Relaxed structures: Pnma PtSi(011) on Fm-3m CsH(100)

4 cells of PtSi(011) on 8 of CsH(100), with [1-11] along [011]; the film is strained by +3.6% and −1.1% in the plane and −0.9% along its normal. The learned potential PET-MAD placed the film on the substrate, for up to three pairs of terminations. DFT then relaxed up to 6 Å on each side of the interface, with the rest of the substrate held and the rest of the film rigid, and the same atoms of each slab alone.

The interface (48 Cs, 48 H, 64 Pt and 64 Si atoms), relaxed in r2SCAN+rVV10:
224
Lattice="-8.9303 0 0 -4.4652 -17.8606 0 0 0 43.2" pbc="T T F"
Cs -11.163 -15.63 6.657
Cs -6.698 -15.63 6.657
H -8.935 -13.402 6.722
H -4.47 -13.402 6.722
Cs -11.163 -11.165 6.657
Cs -6.698 -11.165 6.657
H -8.935 -8.937 6.722
H -4.47 -8.937 6.722
Cs -6.698 -6.7 6.657
Cs -2.233 -6.7 6.657
H -8.935 -4.471 6.722
H -4.47 -4.471 6.722
Cs -6.698 -2.235 6.657
Cs -2.233 -2.235 6.657
H -4.47 -0.006 6.722
H -0.005 -0.006 6.722
Cs -13.384 -17.852 9.812
Cs -8.919 -17.852 9.812
H -11.171 -15.63 9.798
H -6.706 -15.63 9.798
Cs -8.919 -13.387 9.812
Cs -4.454 -13.387 9.812
H -11.171 -11.165 9.798
H -6.706 -11.165 9.798
Cs -8.919 -8.921 9.812
Cs -4.454 -8.921 9.812
H -6.706 -6.699 9.798
H -2.241 -6.699 9.798
Cs -8.919 -4.456 9.812
Cs -4.454 -4.456 9.812
H -6.706 -2.234 9.798
H -2.241 -2.234 9.798
Cs -11.163 -15.628 12.977
Cs -6.698 -15.628 12.977
H -8.93 -13.396 12.977
H -4.465 -13.396 12.977
Cs -11.163 -11.163 12.977
Cs -6.698 -11.163 12.977
H -8.93 -8.93 12.977
H -4.465 -8.93 12.977
Cs -6.698 -6.698 12.977
Cs -2.233 -6.698 12.977
H -8.93 -4.465 12.977
H -4.465 -4.465 12.977
Cs -6.698 -2.233 12.977
Cs -2.233 -2.233 12.977
H -4.465 0 12.977
H 0 0 12.977
H -11.163 -15.628 16.135
H -6.698 -15.628 16.135
Cs -8.93 -13.396 16.135
Cs -4.465 -13.396 16.135
H -11.163 -11.163 16.135
H -6.698 -11.163 16.135
Cs -8.93 -8.93 16.135
Cs -4.465 -8.93 16.135
H -6.698 -6.698 16.135
H -2.233 -6.698 16.135
Cs -8.93 -4.465 16.135
Cs -4.465 -4.465 16.135
H -6.698 -2.233 16.135
H -2.233 -2.233 16.135
Cs -4.465 0 16.135
Cs 0 0 16.135
Cs -6.72 -2.19 19.145
Cs -6.698 -15.613 19.244
H -4.52 -13.47 19.228
H -8.936 -8.89 19.245
H -8.787 -4.351 19.175
Cs -2.17 -2.36 19.2
Cs -11.208 -15.582 19.3
H -8.918 -13.523 19.251
Cs -11.166 -11.174 19.277
Cs -6.728 -11.159 19.31
H -4.502 -8.829 19.295
Cs -6.772 -6.736 19.293
Cs -2.208 -6.723 19.305
H -4.375 -0.112 19.53
H -0.092 -0.128 19.458
H -4.555 -4.369 19.629
H -10.359 -6.145 22.038
H -11.662 -15.848 22.178
H -11.353 -11.185 22.171
H -6.901 -11.197 22.217
Cs -4.545 -13.279 22.461
Cs -9.26 -9.024 22.561
Cs -5.353 -0.141 22.579
Cs -3.574 -4.345 22.759
Cs -9.268 -13.192 23.193
Cs -4.927 -17.511 23.348
Cs -4.605 -9.358 23.258
Cs -8.139 -4.869 23.415
H -7.113 -1.904 24.235
H -6.087 -15.136 24.275
H -7.202 -7.506 24.279
H -1.602 -2.87 24.265
Si -9.306 -16.507 25.612
Si -3.875 -6.162 25.59
Si -3.74 -12.063 25.689
Si -9.45 -10.544 25.711
Si -7.219 -1.601 25.746
Si -6.141 -14.931 25.781
Si -7.102 -7.66 25.793
Si -1.533 -3.156 25.772
Pt -1.643 -5.519 26.526
Pt -4.941 -0.996 26.532
Pt -8.315 -14.412 26.64
Pt -3.837 -14.41 26.57
Pt -7.206 -9.994 26.596
Pt -2.678 -9.958 26.644
Pt -6 -5.508 26.578
Pt -0.452 -1.028 26.637
Pt -11.576 -17.105 26.685
Pt -6.004 -12.631 26.742
Pt -3.75 -3.681 26.726
Pt -7.172 -17.038 26.799
Pt -10.535 -12.615 26.835
Pt -4.95 -8.166 26.803
Pt -9.335 -8.15 26.769
Pt -8.297 -3.669 26.792
Si -4.866 -16.539 27.399
Si -10.559 -15.005 27.428
Si -4.958 -10.52 27.448
Si -2.669 -7.597 27.433
Si -8.315 -6.008 27.407
Si -5.987 -3.152 27.378
Si -2.736 -1.546 27.421
Si -8.245 -12.078 27.473
Si -2.531 -4.904 28.64
Si -5.878 -0.398 28.641
Si -7.994 -15.517 28.702
Si -4.777 -13.791 28.661
Si -11.312 -11.066 28.697
Si -8.121 -9.36 28.674
Si -5.715 -6.592 28.677
Si -9.1 -2.119 28.727
Pt -12.542 -17.856 29.518
Pt -8.084 -17.815 29.541
Pt -11.454 -13.359 29.548
Pt -6.973 -13.372 29.529
Pt -10.321 -8.914 29.516
Pt -5.858 -8.888 29.547
Pt -4.728 -4.457 29.511
Pt -9.195 -4.418 29.535
Pt -5.737 -15.988 29.671
Pt -8.007 -7.007 29.691
Pt -6.838 -2.598 29.682
Pt -2.446 -2.559 29.705
Pt -10.257 -15.94 29.755
Pt -9.095 -11.517 29.776
Pt -4.652 -11.468 29.765
Pt -3.497 -7.058 29.765
Si -12.462 -15.455 30.588
Si -9.199 -13.828 30.591
Si -6.854 -10.981 30.601
Si -3.612 -9.355 30.589
Si -10.189 -6.515 30.593
Si -6.959 -4.9 30.569
Si -4.63 -2.054 30.586
Si -1.388 -0.438 30.575
Si -8.878 -17.168 31.702
Si -6.558 -14.289 31.707
Si -3.296 -12.702 31.702
Si -9.906 -9.824 31.707
Si -6.645 -8.237 31.702
Si -4.325 -5.359 31.707
Si -1.064 -3.772 31.702
Si -7.674 -0.893 31.707
Pt -11.092 -16.654 32.561
Pt -6.647 -16.601 32.567
Pt -5.51 -12.189 32.561
Pt -9.996 -12.136 32.567
Pt -8.859 -7.724 32.561
Pt -4.414 -7.671 32.567
Pt -3.278 -3.259 32.561
Pt -7.763 -3.205 32.567
Pt -8.779 -14.758 32.781
Pt -4.313 -14.774 32.787
Pt -7.662 -10.309 32.787
Pt -3.198 -10.293 32.781
Pt -6.547 -5.827 32.781
Pt -2.081 -5.844 32.787
Pt -5.43 -1.379 32.787
Pt -0.965 -1.362 32.781
Si -4.417 -17.085 33.637
Si -10.983 -14.284 33.641
Si -7.766 -12.62 33.637
Si -5.402 -9.819 33.641
Si -2.184 -8.155 33.637
Si -8.751 -5.354 33.641
Si -5.533 -3.689 33.637
Si -3.169 -0.889 33.641
Si -10.731 -17.629 34.833
Si -7.499 -15.989 34.835
Si -5.15 -13.164 34.833
Si -10.848 -11.524 34.835
Si -8.498 -8.698 34.833
Si -5.267 -7.058 34.835
Si -2.917 -4.233 34.833
Si -8.615 -2.593 34.835
Pt -9.746 -15.473 35.545
Pt -4.165 -11.008 35.545
Pt -7.514 -6.543 35.545
Pt -1.933 -2.077 35.545
Pt -5.216 -15.516 35.556
Pt -8.565 -11.051 35.556
Pt -2.984 -6.585 35.556
Pt -6.333 -2.12 35.556
Pt -7.408 -13.646 35.747
Pt -10.757 -9.181 35.747
Pt -5.175 -4.715 35.747
Pt -8.524 -0.25 35.747
Pt -11.856 -13.645 35.758
Pt -6.275 -9.18 35.758
Pt -9.623 -4.715 35.758
Pt -4.042 -0.25 35.758
Si -11.929 -16.009 36.545
Si -6.347 -11.544 36.545
Si -9.696 -7.079 36.545
Si -4.115 -2.614 36.545
Si -6.275 -17.567 36.554
Si -9.624 -13.102 36.554
Si -4.042 -8.637 36.554
Si -7.391 -4.171 36.554

The strained slab of Pnma PtSi(011) alone (64 Pt and 64 Si atoms), relaxed in r2SCAN+rVV10:
128
Lattice="-8.9303 0 0 -4.4652 -17.8606 0 0 0 24" pbc="T T F"
Si -9.379 -16.581 6.494
Si -6.132 -14.963 6.495
Si -3.797 -12.116 6.494
Si -9.481 -10.498 6.495
Si -7.146 -7.651 6.494
Si -3.899 -6.032 6.495
Si -1.565 -3.185 6.494
Si -7.248 -1.567 6.495
Pt -3.887 -14.44 7.436
Pt -7.236 -9.974 7.435
Pt -1.654 -5.509 7.435
Pt -5.003 -1.044 7.435
Pt -8.322 -14.464 7.458
Pt -2.741 -9.998 7.458
Pt -6.09 -5.533 7.458
Pt -0.508 -1.068 7.458
Pt -11.618 -17.124 7.618
Pt -7.22 -17.076 7.623
Pt -6.037 -12.659 7.618
Pt -10.569 -12.611 7.623
Pt -9.386 -8.193 7.618
Pt -4.987 -8.146 7.623
Pt -8.336 -3.681 7.623
Pt -3.804 -3.728 7.618
Si -4.93 -16.573 8.262
Si -10.596 -14.975 8.274
Si -8.279 -12.108 8.262
Si -5.014 -10.51 8.274
Si -2.698 -7.643 8.262
Si -8.363 -6.045 8.274
Si -6.047 -3.178 8.262
Si -2.782 -1.58 8.274
Si -7.997 -15.547 9.517
Si -4.801 -13.83 9.51
Si -11.346 -11.082 9.517
Si -8.15 -9.365 9.51
Si -5.764 -6.617 9.517
Si -2.569 -4.9 9.51
Si -9.113 -2.152 9.517
Si -5.918 -0.435 9.51
Pt -8.127 -17.828 10.394
Pt -11.476 -13.363 10.394
Pt -6.994 -13.413 10.383
Pt -10.342 -8.948 10.383
Pt -5.895 -8.897 10.394
Pt -4.761 -4.483 10.383
Pt -9.243 -4.432 10.394
Pt -8.11 -0.018 10.383
Pt -10.288 -15.955 10.569
Pt -5.768 -16.028 10.564
Pt -9.117 -11.562 10.564
Pt -4.706 -11.49 10.569
Pt -3.535 -7.097 10.564
Pt -8.055 -7.025 10.569
Pt -6.884 -2.632 10.564
Pt -2.474 -2.56 10.569
Si -12.48 -15.467 11.433
Si -9.225 -13.864 11.42
Si -6.898 -11.002 11.433
Si -3.644 -9.399 11.42
Si -10.247 -6.537 11.433
Si -6.993 -4.934 11.42
Si -4.666 -2.072 11.433
Si -1.411 -0.469 11.42
Si -8.916 -17.196 12.548
Si -3.335 -12.731 12.548
Si -6.684 -8.266 12.548
Si -1.102 -3.8 12.548
Si -6.596 -14.317 12.552
Si -9.945 -9.852 12.552
Si -4.363 -5.387 12.552
Si -7.712 -0.922 12.552
Pt -11.13 -16.683 13.406
Pt -6.685 -16.629 13.412
Pt -10.034 -12.164 13.412
Pt -5.548 -12.218 13.406
Pt -8.897 -7.752 13.406
Pt -4.452 -7.699 13.412
Pt -3.316 -3.287 13.406
Pt -7.801 -3.234 13.412
Pt -8.818 -14.786 13.627
Pt -4.352 -14.802 13.632
Pt -7.7 -10.337 13.632
Pt -3.236 -10.321 13.627
Pt -6.585 -5.856 13.627
Pt -2.119 -5.872 13.632
Pt -5.468 -1.407 13.632
Pt -1.004 -1.391 13.627
Si -4.455 -17.113 14.482
Si -11.021 -14.313 14.486
Si -7.804 -12.648 14.482
Si -5.44 -9.848 14.486
Si -2.223 -8.183 14.482
Si -8.789 -5.382 14.486
Si -5.571 -3.718 14.482
Si -3.207 -0.917 14.486
Si -10.769 -17.657 15.678
Si -7.537 -16.017 15.68
Si -5.188 -13.192 15.678
Si -10.886 -11.552 15.68
Si -8.537 -8.727 15.678
Si -5.305 -7.087 15.68
Si -2.955 -4.262 15.678
Si -8.654 -2.622 15.68
Pt -9.785 -15.501 16.39
Pt -5.255 -15.544 16.401
Pt -8.603 -11.079 16.401
Pt -4.203 -11.036 16.39
Pt -7.552 -6.571 16.39
Pt -3.022 -6.614 16.401
Pt -6.371 -2.149 16.401
Pt -1.971 -2.106 16.39
Pt -11.894 -13.674 16.603
Pt -7.446 -13.674 16.592
Pt -10.795 -9.209 16.592
Pt -6.313 -9.208 16.603
Pt -9.662 -4.743 16.603
Pt -5.213 -4.744 16.592
Pt -8.562 -0.279 16.592
Pt -4.08 -0.278 16.603
Si -6.313 -17.595 17.399
Si -11.967 -16.037 17.39
Si -9.662 -13.13 17.399
Si -6.385 -11.572 17.39
Si -4.081 -8.665 17.399
Si -9.734 -7.107 17.39
Si -7.43 -4.2 17.399
Si -4.153 -2.642 17.39
